Relaxed surfaces of Nd2Ge2O7 (Fd-3m)

Miller indices refer to the conventional cell with roughly a = 10.2 Å. A slab's termination, or an adsorbate's site, needn't be the most stable one. Unless it was free, the lattice is the bulk crystal's, which may come from another functional.

A (331) slab (20 Ge, 20 Nd and 70 O atoms), relaxed in r2SCAN with the first 44 atoms held:
110
Lattice="7.1874 0 0 3.5937 15.6645 0 0 0 27.0572" pbc="T T F"
O 1.797 6.489 11.38
Ge 3.594 5.771 11.549
Ge 7.187 5.771 11.549
Nd 5.391 13.603 11.549
Ge 8.984 13.603 11.549
O 5.391 5.053 11.719
O 3.217 12.453 12.207
O 7.564 12.453 12.207
O 1.797 2.58 12.302
O 5.391 2.061 12.424
O 3.97 7.334 12.64
O 6.811 7.334 12.64
Nd 3.594 0.824 12.715
Nd 7.187 0.824 12.715
Ge 5.391 8.657 12.715
Nd 8.984 8.657 12.715
O 3.97 9.98 12.79
O 6.811 9.98 12.79
O 5.391 15.252 13.007
O 8.984 14.734 13.129
O 3.217 4.86 13.223
O 7.564 4.86 13.223
O 5.391 12.26 13.712
Ge 1.797 3.71 13.881
Nd 5.391 3.71 13.881
Ge 3.594 11.542 13.881
Ge 7.187 11.542 13.881
O 8.984 10.824 14.05
O 3.217 2.56 14.539
O 7.564 2.56 14.539
O 5.391 8.351 14.633
O 1.797 7.832 14.756
Nd 3.594 6.596 15.047
Nd 7.187 6.596 15.047
O 3.217 13.105 14.972
O 7.564 13.105 14.972
Nd 5.391 14.428 15.047
Ge 8.984 14.428 15.047
O 3.97 0.086 15.122
O 6.811 0.086 15.122
O 5.391 5.359 15.339
O 1.797 4.84 15.461
O 3.97 10.631 15.555
O 6.811 10.631 15.555
O 1.797 6.144 7.448
Nd 5.391 13.156 7.848
O 3.231 11.943 7.899
O 7.55 11.943 7.899
O 5.391 3.773 8.051
O 7.577 14.43 8.113
O 10.391 14.43 8.113
Nd 3.461 4.832 8.232
Nd 7.32 4.832 8.232
Ge 8.984 12.991 8.238
O 1.797 3.292 8.571
O 3.977 8.83 8.675
O 6.804 8.83 8.675
Nd 8.984 7.838 9.008
O 5.391 0.747 9.285
O 5.391 15.1 9.29
Ge 5.391 7.971 9.444
Ge 7.292 15.638 9.41
Ge 10.677 15.638 9.41
O 4.031 6.563 9.812
O 6.75 6.563 9.812
O 5.391 12.153 9.796
O 8.984 12.58 10.023
O 0.373 1.574 10.247
O 3.221 1.574 10.247
Nd 3.604 10.756 10.161
Nd 7.177 10.756 10.161
Nd 5.391 2.897 10.274
Ge 1.797 2.894 10.412
O 3.231 4.181 10.508
O 7.55 4.181 10.508
O 8.984 9.507 10.55
O 5.391 9.045 10.88
O 7.54 14.736 10.955
O 10.428 14.736 10.955
O 5.391 2.362 15.95
Ge 3.623 1.62 16.2
Ge 7.158 1.62 16.2
Ge 5.391 9.732 16.264
Nd 8.984 9.657 16.286
O 1.797 0.952 16.376
O 8.984 14.075 16.845
O 3.947 8.549 16.898
O 6.834 8.549 16.898
O 3.27 3.189 17.139
O 7.511 3.189 17.139
O 5.391 13.863 17.234
Ge 1.797 4.203 17.303
O 3.755 5.929 17.386
O 7.026 5.929 17.386
Nd 5.391 4.215 17.488
Nd 3.587 12.458 17.598
Nd 7.194 12.458 17.598
O 5.391 10.879 17.719
O 4.032 0.781 17.798
O 6.749 0.781 17.798
O 8.984 11.165 17.896
Ge 3.713 7.421 18.241
Ge 7.068 7.421 18.241
Ge 8.984 15.185 18.289
O 8.984 7.9 18.377
Nd 5.391 15.603 18.557
O 1.797 4.799 18.878
O 5.391 7.445 19.108
O 7.551 14.312 19.078
O 10.417 14.312 19.078
